Relaxed structures: Pnma NaMgF3(010) on Cm InGa3N4(010) [wurtzite (11-20)]

2 cells of NaMgF3(010) on 1 of InGa3N4(010), with [100] along [001]; the film is strained by +4.3% and +1.2% in the plane and −1.4% along its normal. The learned potential PET-MAD placed the film on the substrate, for up to three pairs of terminations. DFT then relaxed up to 6 Å on each side of the interface, with the rest of the substrate held and the rest of the film rigid, and the same atoms of each slab alone.

The interface (60 F, 42 Ga, 14 In, 20 Mg, 56 N and 20 Na atoms), relaxed in r2SCAN+rVV10:
212
Lattice="5.6767 0 0 0.0513 10.6655 0 0 0 53.76" pbc="T T F"
N 0.993 0.773 6.755
In 2.765 5.261 6.907
N 0.87 6.091 6.912
N 2.895 3.227 6.967
N 2.797 8.745 7.096
Ga 1.182 2.551 7.209
Ga 2.637 10.587 7.178
Ga 1.158 7.874 7.259
In 5.63 0.019 8.429
Ga 3.817 2.658 8.546
Ga 5.699 5.362 8.496
N 3.924 6.105 8.458
N 3.65 0.702 8.571
N 0.016 3.348 8.558
Ga 3.828 8.039 8.566
N 5.69 8.57 8.624
N 1.018 0.766 10.139
Ga 2.792 0.013 10.212
Ga 0.97 2.702 10.225
N 2.871 3.216 10.202
In 2.882 5.346 10.156
N 0.857 5.998 10.179
Ga 0.977 7.957 10.235
N 2.851 8.668 10.219
In 0.002 0 11.818
N 3.672 0.67 11.818
Ga 3.78 2.625 11.818
N 5.662 3.346 11.818
Ga 5.674 5.354 11.818
N 3.914 6.117 11.818
Ga 3.816 8.043 11.818
N 0.043 8.541 11.818
Ga 2.81 0.021 13.449
N 1.05 0.784 13.449
Ga 0.952 2.711 13.449
N 2.856 3.208 13.449
In 2.866 5.333 13.449
N 0.859 6.002 13.449
Ga 0.968 7.957 13.449
N 2.85 8.679 13.449
In 0.002 0 15.081
N 3.672 0.67 15.081
Ga 3.78 2.625 15.081
N 5.662 3.346 15.081
Ga 5.674 5.354 15.081
N 3.914 6.117 15.081
Ga 3.816 8.043 15.081
N 0.043 8.541 15.081
Ga 2.81 0.021 16.713
N 1.05 0.784 16.713
Ga 0.952 2.711 16.713
N 2.856 3.208 16.713
In 2.866 5.333 16.713
N 0.859 6.002 16.713
Ga 0.968 7.957 16.713
N 2.85 8.679 16.713
In 0.002 0 18.345
N 3.672 0.67 18.345
Ga 3.78 2.625 18.345
N 5.662 3.346 18.345
Ga 5.674 5.354 18.345
N 3.914 6.117 18.345
Ga 3.816 8.043 18.345
N 0.043 8.541 18.345
Ga 2.81 0.021 19.976
N 1.05 0.784 19.976
Ga 0.952 2.711 19.976
N 2.856 3.208 19.976
In 2.866 5.333 19.976
N 0.859 6.002 19.976
Ga 0.968 7.957 19.976
N 2.85 8.679 19.976
In 0.002 0 21.608
N 3.672 0.67 21.608
Ga 3.78 2.625 21.608
N 5.662 3.346 21.608
Ga 5.674 5.354 21.608
N 3.914 6.117 21.608
Ga 3.816 8.043 21.608
N 0.043 8.541 21.608
Ga 2.81 0.021 23.24
N 1.05 0.784 23.24
Ga 0.952 2.711 23.24
N 2.856 3.208 23.24
In 2.866 5.333 23.24
N 0.859 6.002 23.24
Ga 0.968 7.957 23.24
N 2.85 8.679 23.24
Ga 3.792 2.629 24.82
N 5.663 3.341 24.836
Ga 3.846 8.04 24.824
In 0.017 0.015 24.918
N 3.671 0.675 24.868
Ga 5.671 5.353 24.867
N 3.9 6.11 24.906
N 0.065 8.551 24.853
N 2.82 3.262 26.419
Ga 2.822 0.045 26.536
Ga 0.963 2.699 26.471
N 0.86 6.025 26.5
Ga 1.017 7.983 26.499
N 2.885 8.701 26.474
N 1.047 0.773 26.605
In 2.857 5.37 26.609
Ga 3.932 2.588 27.8
Ga 4.049 7.966 27.832
N 5.624 3.363 27.962
Ga 5.598 5.281 28.021
N 3.68 0.777 28.092
N 0.112 8.574 28.058
N 3.914 6.154 28.248
In 5.639 0.01 28.262
F 1.156 5.107 29.606
F 1.358 10.271 29.915
F 4.21 9.466 30.03
Mg 3.123 0.526 30.121
Mg 0.275 3.216 30.106
F 4.067 4.059 30.055
Mg 3.209 5.861 30.184
Mg 0.356 8.41 30.204
F 1.951 2.17 30.353
F 4.888 1.533 30.485
F 2.036 7.46 30.495
F 4.835 6.923 30.756
F 2.918 0.125 32.034
Na 3.418 3.125 32.033
F 0.214 3.711 32.005
F 2.859 5.357 32.05
Na 3.481 8.501 32.038
Na 0.604 0.617 32.069
Na 0.626 5.944 32.148
F 0.231 9.05 32.062
F 4.789 1.656 33.538
F 1.956 2.153 33.556
F 4.817 6.973 33.597
F 1.991 7.482 33.561
Mg 3.122 0.572 33.922
Mg 0.302 3.225 33.911
Mg 3.143 5.897 33.919
Mg 0.331 8.559 33.931
F 4.318 4.31 34.259
F 1.469 4.814 34.312
F 4.35 9.658 34.277
F 1.515 10.148 34.308
Na 5.641 0.488 35.798
F 3.298 1.093 35.798
F 0.484 2.701 35.799
Na 2.808 3.309 35.797
Na 5.667 5.821 35.798
F 3.324 6.425 35.798
F 0.51 8.034 35.799
Na 2.834 8.642 35.797
F 4.316 4.306 37.28
F 1.478 4.811 37.293
F 4.342 9.639 37.28
F 1.504 10.144 37.293
Mg 3.124 0.559 37.66
Mg 0.298 3.225 37.66
Mg 3.15 5.892 37.66
Mg 0.324 8.557 37.66
F 4.795 1.64 38.028
F 1.958 2.145 38.04
F 4.82 6.973 38.028
F 1.983 7.478 38.04
F 2.951 0.029 39.523
Na 0.603 0.63 39.522
Na 3.464 3.143 39.523
F 0.111 3.749 39.522
F 2.977 5.362 39.523
Na 0.628 5.962 39.522
Na 3.489 8.476 39.523
F 0.137 9.082 39.522
F 4.795 1.64 41.017
F 1.956 2.146 41.006
F 4.82 6.972 41.017
F 1.982 7.478 41.006
Mg 3.122 0.561 41.385
Mg 0.296 3.226 41.385
Mg 3.147 5.893 41.385
Mg 0.322 8.559 41.385
F 4.315 4.307 41.765
F 1.477 4.812 41.752
F 4.341 9.64 41.765
F 1.503 10.145 41.752
Na 5.627 0.48 43.231
Na 2.8 3.316 43.236
Na 5.652 5.812 43.231
Na 2.826 8.649 43.236
F 3.303 1.09 43.26
F 0.48 2.701 43.262
F 3.328 6.423 43.26
F 0.505 8.034 43.262
F 4.305 4.298 44.743
F 1.47 4.824 44.743
F 4.33 9.631 44.743
F 1.496 10.157 44.743
Mg 3.134 0.575 45.144
Mg 0.308 3.216 45.144
Mg 3.159 5.908 45.144
Mg 0.333 8.549 45.144
F 4.81 1.621 45.51
F 1.976 2.17 45.515
F 4.835 6.953 45.51
F 2.001 7.503 45.515
Na 0.673 0.48 46.798
Na 3.527 3.308 46.799
Na 0.699 5.813 46.798
Na 3.552 8.64 46.799
F 2.9 0.099 47
F 0.077 3.692 46.999
F 2.926 5.432 47
F 0.103 9.025 46.999

The strained slab of Pnma NaMgF3(010) alone (60 F, 20 Mg and 20 Na atoms), relaxed in r2SCAN+rVV10:
100
Lattice="5.6767 0 0 0.0513 10.6655 0 0 0 30.72" pbc="T T F"
F 4.473 9.767 6.749
F 4.448 4.435 6.751
F 1.61 4.691 6.779
F 1.637 10.023 6.781
Mg 3.136 0.482 7.179
Mg 0.308 3.311 7.179
Mg 3.162 5.815 7.178
Mg 0.334 8.644 7.179
F 4.652 1.79 7.407
F 1.815 2.001 7.403
F 4.677 7.125 7.406
F 1.839 7.333 7.403
Na 0.547 0.672 8.941
Na 3.39 3.117 8.936
Na 0.575 6.005 8.944
Na 3.414 8.449 8.936
F 2.971 0.03 9.041
F 0.133 3.764 9.041
F 2.996 5.364 9.041
F 0.157 9.096 9.041
F 4.768 1.664 10.502
F 1.93 2.131 10.489
F 4.794 6.996 10.501
F 1.955 7.464 10.489
Mg 3.113 0.563 10.911
Mg 0.285 3.234 10.91
Mg 3.139 5.895 10.911
Mg 0.31 8.567 10.911
F 4.329 4.332 11.307
F 1.492 4.798 11.296
F 4.354 9.665 11.307
F 1.518 10.13 11.295
Na 5.638 0.492 12.781
F 3.295 1.096 12.781
F 0.481 2.705 12.782
Na 2.805 3.312 12.781
Na 5.663 5.824 12.781
F 3.321 6.429 12.781
F 0.506 8.038 12.782
Na 2.83 8.645 12.781
F 4.313 4.31 14.263
F 1.475 4.815 14.276
F 4.338 9.643 14.263
F 1.501 10.147 14.276
Mg 3.12 0.563 14.643
Mg 0.295 3.228 14.643
Mg 3.146 5.896 14.643
Mg 0.32 8.561 14.643
F 4.791 1.644 15.012
F 1.954 2.149 15.023
F 4.817 6.977 15.012
F 1.98 7.481 15.023
F 2.947 0.032 16.506
Na 0.599 0.633 16.505
Na 3.46 3.147 16.507
F 0.107 3.753 16.505
F 2.973 5.365 16.506
Na 0.625 5.966 16.505
Na 3.486 8.479 16.507
F 0.133 9.085 16.505
F 4.791 1.643 18
F 1.952 2.149 17.989
F 4.817 6.976 18
F 1.978 7.482 17.989
Mg 3.118 0.564 18.368
Mg 0.293 3.23 18.369
Mg 3.144 5.897 18.368
Mg 0.319 8.562 18.369
F 4.312 4.311 18.748
F 1.474 4.816 18.736
F 4.338 9.644 18.748
F 1.499 10.149 18.736
Na 5.623 0.483 20.214
F 3.299 1.094 20.244
F 0.476 2.705 20.245
Na 2.797 3.32 20.22
Na 5.649 5.816 20.214
F 3.325 6.427 20.244
F 0.502 8.037 20.245
Na 2.823 8.653 20.22
F 4.301 4.302 21.726
F 1.466 4.827 21.726
F 4.327 9.635 21.726
F 1.492 10.16 21.726
Mg 3.13 0.578 22.127
Mg 0.304 3.22 22.127
Mg 3.156 5.911 22.127
Mg 0.33 8.552 22.127
F 4.806 1.624 22.493
F 1.972 2.174 22.498
F 4.832 6.957 22.493
F 1.998 7.507 22.498
Na 0.67 0.483 23.781
Na 3.523 3.311 23.783
Na 0.695 5.816 23.781
Na 3.549 8.644 23.783
F 2.897 0.103 23.983
F 0.073 3.696 23.983
F 2.922 5.436 23.983
F 0.099 9.028 23.983

The interface (60 F, 42 Ga, 14 In, 20 Mg, 56 N and 20 Na atoms), relaxed in r2SCAN+rVV10:
212
Lattice="5.6767 0 0 0.0513 10.6655 0 0 0 53.76" pbc="T T F"
N 0.993 0.773 6.647
In 2.765 5.261 6.8
N 0.87 6.091 6.805
N 2.895 3.227 6.859
N 2.797 8.745 6.989
Ga 1.182 2.551 7.101
Ga 2.637 10.587 7.071
Ga 1.158 7.874 7.152
In 5.63 0.019 8.322
Ga 3.817 2.658 8.438
Ga 5.699 5.362 8.388
N 3.924 6.105 8.35
N 3.65 0.702 8.464
N 0.016 3.348 8.45
Ga 3.828 8.039 8.459
N 5.69 8.57 8.517
N 1.018 0.766 10.031
In 2.882 5.346 10.049
Ga 2.792 0.013 10.104
Ga 0.97 2.702 10.117
N 2.871 3.216 10.095
N 0.857 5.998 10.072
Ga 0.977 7.957 10.127
N 2.851 8.668 10.112
In 0.002 0 11.71
N 3.672 0.67 11.71
Ga 3.78 2.625 11.71
N 5.662 3.346 11.71
Ga 5.674 5.354 11.71
N 3.914 6.117 11.71
Ga 3.816 8.043 11.71
N 0.043 8.541 11.71
Ga 2.81 0.021 13.342
N 1.05 0.784 13.342
Ga 0.952 2.711 13.342
N 2.856 3.208 13.342
In 2.866 5.333 13.342
N 0.859 6.002 13.342
Ga 0.968 7.957 13.342
N 2.85 8.679 13.342
In 0.002 0 14.974
N 3.672 0.67 14.974
Ga 3.78 2.625 14.974
N 5.662 3.346 14.974
Ga 5.674 5.354 14.974
N 3.914 6.117 14.974
Ga 3.816 8.043 14.974
N 0.043 8.541 14.974
Ga 2.81 0.021 16.605
N 1.05 0.784 16.605
Ga 0.952 2.711 16.605
N 2.856 3.208 16.605
In 2.866 5.333 16.605
N 0.859 6.002 16.605
Ga 0.968 7.957 16.605
N 2.85 8.679 16.605
In 0.002 0 18.237
N 3.672 0.67 18.237
Ga 3.78 2.625 18.237
N 5.662 3.346 18.237
Ga 5.674 5.354 18.237
N 3.914 6.117 18.237
Ga 3.816 8.043 18.237
N 0.043 8.541 18.237
Ga 2.81 0.021 19.869
N 1.05 0.784 19.869
Ga 0.952 2.711 19.869
N 2.856 3.208 19.869
In 2.866 5.333 19.869
N 0.859 6.002 19.869
Ga 0.968 7.957 19.869
N 2.85 8.679 19.869
In 0.002 0 21.5
N 3.672 0.67 21.5
Ga 3.78 2.625 21.5
N 5.662 3.346 21.5
Ga 5.674 5.354 21.5
N 3.914 6.117 21.5
Ga 3.816 8.043 21.5
N 0.043 8.541 21.5
Ga 2.81 0.021 23.132
N 1.05 0.784 23.132
Ga 0.952 2.711 23.132
N 2.856 3.208 23.132
In 2.866 5.333 23.132
N 0.859 6.002 23.132
Ga 0.968 7.957 23.132
N 2.85 8.679 23.132
Ga 3.778 2.628 24.738
N 5.654 3.341 24.725
Ga 3.825 8.037 24.745
N 0.048 8.545 24.737
In 0.012 0.008 24.777
N 3.672 0.669 24.757
Ga 5.663 5.349 24.753
N 3.893 6.105 24.802
Ga 2.83 0.029 26.423
N 1.069 0.787 26.442
Ga 0.945 2.716 26.368
N 2.819 3.24 26.352
N 0.849 6.013 26.396
Ga 0.978 7.968 26.381
N 2.857 8.676 26.398
In 2.848 5.356 26.498
Ga 3.902 2.578 27.8
Ga 3.966 7.932 27.85
N 5.611 3.374 27.875
Ga 5.536 5.264 27.877
N 0.052 8.546 27.937
N 3.689 0.738 27.991
In 5.656 10.604 27.966
N 3.881 6.097 28.172
F 3.154 3.18 29.738
F 0.766 5.495 29.75
F 3.211 8.605 29.758
F 0.795 0.155 29.924
Na 0.885 2.907 29.952
Na 0.98 8.101 29.97
Na 3.079 0.153 30.087
Na 3.098 5.4 30.121
F 5.11 1.983 31.466
F 5.131 7.321 31.478
F 2.212 6.786 31.584
F 2.215 1.438 31.658
Mg 3.424 2.951 31.718
Mg 0.512 5.7 31.713
Mg 3.45 8.306 31.728
Mg 0.505 0.368 31.81
F 4.532 4.612 31.926
F 1.757 4.125 31.968
F 4.562 9.957 31.989
F 1.789 9.445 32.079
Na 3.057 0.286 33.646
F 3.592 2.568 33.638
Na 0.258 3.088 33.621
Na 3.073 5.605 33.63
F 0.673 6.092 33.632
F 3.61 7.858 33.641
Na 0.291 8.368 33.621
F 0.645 0.829 33.675
F 1.717 4.08 35.144
F 1.743 9.413 35.144
F 4.556 4.585 35.156
F 4.582 9.918 35.156
Mg 0.525 0.333 35.524
Mg 3.376 2.999 35.524
Mg 0.551 5.666 35.524
Mg 3.401 8.331 35.524
F 2.196 1.414 35.892
F 5.035 1.919 35.903
F 2.221 6.747 35.892
F 5.061 7.252 35.903
Na 3.68 0.404 37.385
Na 0.865 2.917 37.387
F 3.188 3.523 37.386
F 0.377 5.135 37.386
Na 3.706 5.736 37.385
Na 0.89 8.25 37.387
F 3.214 8.856 37.386
F 0.403 10.468 37.386
F 2.196 1.414 38.88
F 5.034 1.919 38.869
F 2.221 6.746 38.88
F 5.059 7.252 38.869
Mg 0.523 0.334 39.248
Mg 3.374 3 39.249
Mg 0.548 5.667 39.248
Mg 3.4 8.333 39.249
F 1.716 4.081 39.628
F 4.555 4.586 39.616
F 1.742 9.414 39.628
F 4.58 9.919 39.616
Na 3.042 0.262 41.111
F 0.699 0.867 41.11
F 3.562 2.475 41.111
Na 0.209 3.083 41.11
Na 3.068 5.595 41.111
F 0.725 6.199 41.11
F 3.588 7.808 41.111
Na 0.235 8.416 41.11
F 1.734 4.102 42.588
F 4.575 4.569 42.596
F 1.76 9.435 42.588
F 4.601 9.901 42.596
Mg 0.518 0.335 42.978
Mg 3.368 3.003 42.98
Mg 0.544 5.667 42.978
Mg 3.393 8.336 42.98
F 2.172 1.435 43.383
F 5.012 1.901 43.396
F 2.198 6.768 43.383
F 5.037 7.234 43.396
F 3.21 3.532 44.849
F 0.398 5.139 44.849
F 3.236 8.864 44.849
F 0.423 10.471 44.849
Na 3.641 0.442 44.943
Na 0.811 2.893 44.941
Na 3.666 5.774 44.943
Na 0.837 8.225 44.941
F 2.052 1.567 46.494
F 4.891 1.771 46.502
F 2.078 6.9 46.494
F 4.917 7.104 46.502
Mg 0.538 0.256 46.712
Mg 3.389 3.083 46.713
Mg 0.564 5.589 46.712
Mg 3.414 8.415 46.713
F 1.853 4.21 47.148
F 4.691 4.464 47.12
F 1.879 9.542 47.148
F 4.717 9.797 47.12

The strained slab of Pnma NaMgF3(010) alone (60 F, 20 Mg and 20 Na atoms), relaxed in r2SCAN+rVV10:
100
Lattice="5.6767 0 0 0.0513 10.6655 0 0 0 30.72" pbc="T T F"
F 3.151 3.472 6.74
F 0.322 5.2 6.74
F 3.177 8.806 6.741
F 0.349 10.535 6.74
Na 3.755 0.253 6.934
Na 0.931 3.084 6.932
Na 3.778 5.585 6.933
Na 0.957 8.418 6.934
F 2.225 1.39 8.24
F 5.067 1.953 8.235
F 2.25 6.723 8.238
F 5.092 7.286 8.233
Mg 0.539 0.347 8.592
Mg 3.39 2.995 8.592
Mg 0.564 5.68 8.591
Mg 3.416 8.328 8.592
F 1.708 4.071 8.998
F 4.548 4.604 8.997
F 1.733 9.403 8.999
F 4.574 9.937 8.996
Na 3.033 0.258 10.5
F 0.71 0.864 10.479
F 3.565 2.479 10.479
Na 0.208 3.089 10.498
Na 3.057 5.591 10.5
F 0.736 6.196 10.479
F 3.591 7.812 10.479
Na 0.234 8.422 10.499
F 1.72 4.085 11.976
F 4.559 4.589 11.989
F 1.746 9.417 11.976
F 4.585 9.922 11.989
Mg 0.528 0.338 12.356
Mg 3.379 3.003 12.356
Mg 0.553 5.67 12.356
Mg 3.404 8.336 12.356
F 2.199 1.419 12.724
F 5.038 1.923 12.736
F 2.224 6.751 12.724
F 5.064 7.256 12.736
Na 3.683 0.408 14.218
Na 0.868 2.921 14.22
F 3.191 3.527 14.218
F 0.38 5.14 14.219
Na 3.709 5.741 14.218
Na 0.893 8.254 14.22
F 3.217 8.86 14.218
F 0.406 10.472 14.219
F 2.198 1.418 15.713
F 5.037 1.924 15.701
F 2.224 6.751 15.713
F 5.062 7.257 15.701
Mg 0.526 0.339 16.081
Mg 3.377 3.004 16.081
Mg 0.551 5.671 16.081
Mg 3.402 8.337 16.081
F 4.558 4.59 16.448
F 4.583 9.923 16.448
F 1.719 4.086 16.461
F 1.745 9.418 16.461
Na 3.045 0.266 17.943
F 0.702 0.871 17.943
F 3.565 2.48 17.943
Na 0.212 3.087 17.942
Na 3.071 5.599 17.943
F 0.728 6.204 17.943
F 3.59 7.812 17.943
Na 0.238 8.42 17.942
F 1.737 4.107 19.421
F 4.578 4.573 19.429
F 1.762 9.439 19.421
F 4.604 9.906 19.429
Mg 0.521 0.339 19.811
Mg 3.371 3.008 19.812
Mg 0.547 5.672 19.811
Mg 3.396 8.341 19.812
F 2.175 1.44 20.216
F 5.014 1.905 20.228
F 2.201 6.772 20.216
F 5.04 7.238 20.228
F 3.213 3.536 21.682
F 0.4 5.143 21.682
F 3.239 8.869 21.682
F 0.426 10.476 21.682
Na 3.644 0.446 21.775
Na 0.814 2.897 21.774
Na 3.669 5.779 21.775
Na 0.84 8.23 21.774
F 2.055 1.571 23.326
F 4.894 1.775 23.335
F 2.08 6.904 23.326
F 4.92 7.108 23.335
Mg 0.541 0.261 23.545
Mg 3.392 3.087 23.545
Mg 0.567 5.593 23.545
Mg 3.417 8.419 23.545
F 1.856 4.214 23.98
F 4.694 4.468 23.953
F 1.882 9.547 23.98
F 4.72 9.801 23.953
